Relaxed surfaces of AlOF (Pmmn)

Miller indices refer to the conventional cell with roughly a = 3.7 Å, b = 2.8 Å, c = 5.9 Å. A slab's termination, or an adsorbate's site, needn't be the most stable one. Unless it was free, the lattice is the bulk crystal's, which may come from another functional.

A (001) slab (6 Al, 6 F and 6 O atoms), relaxed in r2SCAN+rVV10:
18
Lattice="2.8395 0 0 0 3.6381 0 0 0 29.1995" pbc="T T F"
F 0.71 0.91 6.955
Al 2.13 0.91 8.107
O 2.13 2.729 8.445
O 0.71 0.91 9.442
Al 0.71 2.729 9.78
F 2.13 2.729 10.931
F 0.71 0.91 12.612
Al 2.13 0.91 13.764
O 2.13 2.729 14.103
O 0.71 0.91 15.096
Al 0.71 2.729 15.435
F 2.13 2.729 16.588
F 0.71 0.91 18.268
Al 2.13 0.91 19.42
O 2.13 2.729 19.758
O 0.71 0.91 20.754
Al 0.71 2.729 21.092
F 2.13 2.729 22.245

A (001) slab (8 Al, 8 F and 8 O atoms), relaxed in r2SCAN+rVV10 with the first 10 atoms held:
24
Lattice="2.8395 0 0 0 3.6381 0 0 0 34.8511" pbc="T T F"
Al 2.13 0.91 13.764
O 2.13 2.729 14.103
O 0.71 0.91 15.096
Al 0.71 2.729 15.436
F 2.13 2.729 16.588
F 0.71 0.91 18.263
Al 2.13 0.91 19.416
O 2.13 2.729 19.755
O 0.71 0.91 20.748
Al 0.71 2.729 21.087
F 0.71 0.91 6.955
Al 2.13 0.91 8.107
O 2.13 2.729 8.445
O 0.71 0.91 9.442
Al 0.71 2.729 9.78
F 2.13 2.729 10.931
F 0.71 0.91 12.612
F 2.13 2.729 22.239
F 0.71 0.91 23.92
Al 2.13 0.91 25.072
O 2.13 2.729 25.41
O 0.71 0.91 26.406
Al 0.71 2.729 26.744
F 2.13 2.729 27.896
